Relaxed surfaces of Y4Mg3Si2 (P2/m)

Miller indices refer to the conventional cell with roughly a = 7.4 Å, b = 8.3 Å, c = 15.4 Å, beta = 109.4°. A slab's termination, or an adsorbate's site, needn't be the most stable one. Unless it was free, the lattice is the bulk crystal's, which may come from another functional.

A (001) slab (12 Mg, 8 Si and 16 Y atoms, net moment 0.7 μB), relaxed in r2SCAN with the first 14 atoms held:
36
Lattice="7.3952 0 0 0 8.4264 0 0 0 28.1559" pbc="T T F"
Y 6.091 2.294 11.264
Y 6.091 6.133 11.264
Si 3.264 2.084 12.058
Si 3.264 6.343 12.058
Y 1.212 0 12.72
Y 1.226 4.213 12.692
Y 4.875 0 13.212
Mg 4.559 4.213 13.283
Mg 6.887 2.166 14.794
Mg 6.887 6.261 14.794
Mg 2.816 2.13 14.877
Mg 2.816 6.296 14.877
Y 4.875 4.213 16.448
Y 4.821 0 16.549
Mg 2.228 2.241 7.703
Mg 2.228 6.186 7.703
Mg 5.405 2.501 8
Mg 5.405 5.926 8
Y 0.084 0 9.046
Mg 0.295 4.213 9.115
Y 3.639 0 9.857
Y 3.499 4.213 9.998
Si 1.48 2.063 10.481
Si 1.48 6.364 10.481
Y 1.109 0 17.072
Y 1.159 4.213 17.12
Si 6.451 2.115 17.634
Si 6.451 6.311 17.634
Mg 3.568 2.143 18.538
Mg 3.568 6.284 18.538
Si 0.746 2.112 19.393
Si 0.746 6.314 19.393
Y 6.056 0 19.705
Y 6.045 4.213 19.708
Y 2.313 0 20.492
Y 2.284 4.213 20.555

A (001) slab (12 Mg, 8 Si and 16 Y atoms, net moment 4.8 μB), relaxed in r2SCAN with the first 14 atoms held:
36
Lattice="7.3952 0 0 0 8.4264 0 0 0 28.2155" pbc="T T F"
Y 4.875 0 11.618
Mg 4.559 4.213 11.69
Mg 6.887 2.166 13.201
Mg 6.887 6.261 13.201
Mg 2.816 2.13 13.283
Mg 2.816 6.296 13.283
Y 4.875 4.213 14.854
Y 4.821 0 14.955
Y 1.087 0 15.48
Y 1.142 4.213 15.527
Si 6.434 2.118 16.045
Si 6.434 6.309 16.045
Mg 3.59 2.154 16.883
Mg 3.59 6.272 16.883
Y 0.023 0 7.552
Mg 0.125 4.213 7.644
Y 3.641 0 8.364
Y 3.62 4.213 8.384
Si 1.539 2.082 8.748
Si 1.539 6.344 8.748
Y 6.139 2.291 9.69
Y 6.139 6.135 9.69
Si 3.265 2.094 10.432
Si 3.265 6.332 10.432
Y 1.213 0 11.091
Y 1.263 4.213 11.133
Si 0.789 2.114 17.667
Si 0.789 6.313 17.667
Y 6.077 0 18.219
Y 6.064 4.213 18.245
Y 2.306 0 18.947
Y 2.246 4.213 19.057
Mg 4.391 2.078 20.366
Mg 4.391 6.348 20.366
Mg 0.228 1.997 20.489
Mg 0.228 6.43 20.489

A (10-2) slab (24 Mg, 16 Si and 32 Y atoms, net moment 8.5 μB), relaxed in r2SCAN with the first 28 atoms held:
72
Lattice="8.4264 0 0 0 17.4337 0 0 0 26.275" pbc="T T F"
Si 2.118 9.89 10.946
Si 6.309 9.89 10.946
Si 2.084 1.147 10.984
Si 6.343 1.147 10.984
Mg 4.213 2.888 11.368
Y 4.213 11.75 11.567
Y 0 3.006 11.669
Y 0 11.697 11.668
Mg 2.166 5.445 12.446
Mg 6.261 5.445 12.446
Mg 2.13 14.206 12.388
Mg 6.296 14.206 12.388
Y 0 8.226 12.486
Y 4.213 8.296 12.505
Y 0 16.892 12.504
Y 4.213 16.907 12.478
Y 2.294 2.076 13.77
Y 6.133 2.076 13.77
Mg 2.154 10.793 13.77
Mg 6.272 10.793 13.77
Y 0 4.694 15.035
Y 4.213 13.289 15.034
Y 4.213 4.679 15.061
Y 0 13.36 15.053
Mg 2.166 16.141 15.093
Mg 6.261 16.141 15.093
Mg 2.13 7.38 15.151
Mg 6.296 7.38 15.151
Y 2.229 15.439 7.508
Y 6.197 15.439 7.508
Mg 2.124 6.935 7.554
Mg 6.302 6.935 7.554
Y 4.213 0.449 9.005
Y 0 0.483 8.975
Y 0 9.238 9.026
Y 4.213 9.171 9.017
Mg 2.25 12.112 9.005
Mg 6.177 12.112 9.005
Mg 2.155 3.299 9.13
Mg 6.271 3.299 9.13
Y 4.213 5.746 9.722
Y 0 5.783 9.674
Y 0 14.411 9.765
Mg 4.213 14.587 9.985
Si 2.091 16.291 10.331
Si 6.336 16.291 10.331
Si 2.118 7.559 10.496
Si 6.308 7.559 10.496
Y 0 1.061 15.921
Y 0 9.804 15.897
Y 4.213 9.777 15.921
Mg 4.213 1.135 16.078
Si 2.09 3.019 16.478
Si 6.336 3.019 16.478
Si 2.118 11.665 16.47
Si 6.309 11.665 16.47
Si 2.112 13.963 17.149
Si 6.314 13.963 17.149
Si 2.096 5.264 17.228
Si 6.33 5.264 17.228
Mg 4.213 6.982 17.528
Y 4.213 15.79 17.742
Y 0 7.05 17.934
Y 0 15.731 17.915
Mg 2.195 0.914 18.319
Mg 6.231 0.914 18.319
Y 4.213 3.597 18.401
Mg 2.261 9.601 18.408
Mg 6.165 9.601 18.408
Y 0 12.229 18.405
Y 4.213 12.317 18.419
Y 0 3.517 18.452

A (100) slab (24 Mg, 16 Si and 32 Y atoms, net moment 4.8 μB), relaxed in r2SCAN with the first 30 atoms held:
72
Lattice="8.4264 0 0 0 15.2689 0 0 0 29.2743" pbc="T T F"
Y 4.213 3.521 11.88
Si 2.118 5.724 12.225
Si 6.309 5.724 12.225
Si 2.084 13.312 12.227
Si 6.343 13.312 12.227
Mg 2.13 0.853 12.727
Mg 6.296 0.853 12.727
Mg 2.166 8.56 12.729
Mg 6.261 8.56 12.729
Mg 4.213 14.045 13.852
Y 0 6.225 14.105
Y 4.213 6.339 14.088
Y 0 13.874 14.127
Mg 2.154 4 14.637
Mg 6.272 4 14.637
Y 2.294 11.635 14.637
Y 6.133 11.635 14.637
Y 0 9.396 15.148
Y 4.213 1.662 15.187
Y 0 1.776 15.169
Mg 4.213 9.225 15.422
Mg 2.13 7.148 16.547
Mg 6.296 7.148 16.547
Mg 2.166 14.71 16.546
Mg 6.261 14.71 16.546
Si 2.118 2.277 17.049
Si 6.309 2.277 17.049
Si 2.084 9.958 17.048
Si 6.343 9.958 17.048
Y 4.213 4.48 17.394
Y 2.048 14.625 7.747
Y 6.379 14.625 7.747
Y 0 11.807 8.16
Mg 4.213 12.075 8.276
Y 0 3.639 8.369
Y 4.213 3.62 8.364
Mg 2.292 9.66 9.636
Mg 6.135 9.66 9.636
Mg 2.093 1.838 9.859
Mg 6.334 1.838 9.859
Si 2.09 12.583 9.926
Si 6.336 12.583 9.926
Si 2.099 4.721 9.974
Si 6.327 4.721 9.974
Y 4.213 6.806 10.449
Y 0 6.891 10.496
Y 4.213 14.659 10.53
Y 0 14.652 10.557
Y 0 11.12 11.708
Y 4.213 11.227 11.754
Y 0 3.529 11.912
Y 0 4.498 17.429
Y 4.213 12.065 17.423
Y 0 12.141 17.475
Y 0 1.019 18.764
Y 4.213 1.098 18.806
Y 0 8.661 18.758
Y 4.213 8.709 18.776
Si 2.102 3.264 19.217
Si 6.324 3.264 19.217
Si 2.077 10.827 19.322
Si 6.349 10.827 19.322
Mg 2.2 13.781 19.536
Mg 6.227 13.781 19.536
Mg 2.136 6.057 19.562
Mg 6.29 6.057 19.562
Mg 4.213 11.792 20.704
Y 0 11.799 20.936
Y 0 3.88 21.057
Y 4.213 3.851 21.08
Mg 2.083 1.204 21.317
Mg 6.344 1.204 21.317

A (012) slab (24 Mg, 16 Si and 32 Y atoms, net moment 4.6 μB), relaxed in r2SCAN:
72
Lattice="7.3952 0 0 -2.3932 22.1841 0 0 0 24.8074" pbc="T T F"
Si -0.903 11.876 7.605
Y 3.712 11.364 7.652
Si 3.955 0.771 7.841
Y 5.121 14.374 7.924
Y 2.583 3.21 8.054
Mg 1.323 0.257 8.32
Y 6.147 8.939 8.266
Y 1.18 20.038 8.271
Mg 4.578 5.945 8.412
Mg -0.342 16.982 8.447
Y 4.948 19.53 8.405
Mg 0.395 5.867 8.461
Y 6.11 2.688 8.649
Mg 2.473 8.494 8.565
Si 0.921 10.803 8.642
Y 1.224 13.845 8.584
Mg 2.969 16.972 8.685
Si 3.349 21.825 8.908
Si 4.049 3.945 10.378
Si -0.886 14.95 10.377
Y -1.205 11.896 10.636
Y 3.666 0.876 10.823
Y 2.46 6.3 10.879
Y 2.533 11.449 10.9
Mg 5.195 17.433 10.911
Mg 1.187 3.402 10.966
Mg 4.506 8.866 11.029
Y 3.708 14.588 11.025
Y -0.043 0.476 11.148
Mg 0.437 8.878 11.058
Mg 2.962 19.919 11.189
Mg -0.482 20 11.18
Y 6.153 5.848 11.427
Y 1.137 16.98 11.401
Si 0.919 13.847 11.509
Si 5.78 2.837 11.609
Si 4.009 6.985 13.199
Si -0.919 18.16 13.299
Y 3.635 3.975 13.38
Y -1.137 15.027 13.407
Mg 0.482 12.007 13.628
Mg 4.433 12.087 13.618
Mg 1.956 0.944 13.75
Y 2.437 9.347 13.66
Mg 5.282 0.956 13.779
Mg 1.206 6.42 13.842
Y 3.688 17.419 13.782
Y -0.067 3.522 13.928
Mg 2.2 14.573 13.896
Y 4.862 20.558 13.907
Y 6.123 8.946 13.985
Y 1.205 20.111 14.171
Si 5.739 5.878 14.43
Si 0.886 17.057 14.431
Si 4.046 10.182 15.899
Mg 4.427 15.034 16.123
Mg -0.08 1.328 16.243
Y 3.678 7.135 16.158
Y -1.224 18.162 16.224
Si -0.921 21.204 16.166
Mg 1.998 3.956 16.347
Mg 5.21 3.878 16.396
Y 2.448 12.477 16.403
Mg 0.342 15.024 16.361
Y 3.642 0.884 16.541
Mg 1.071 9.566 16.487
Y -1.18 11.968 16.536
Y -0.19 6.612 16.753
Y 2.274 17.633 16.883
Si 5.833 9.052 16.967
Si 0.903 20.131 17.203
Y 3.684 20.642 17.155
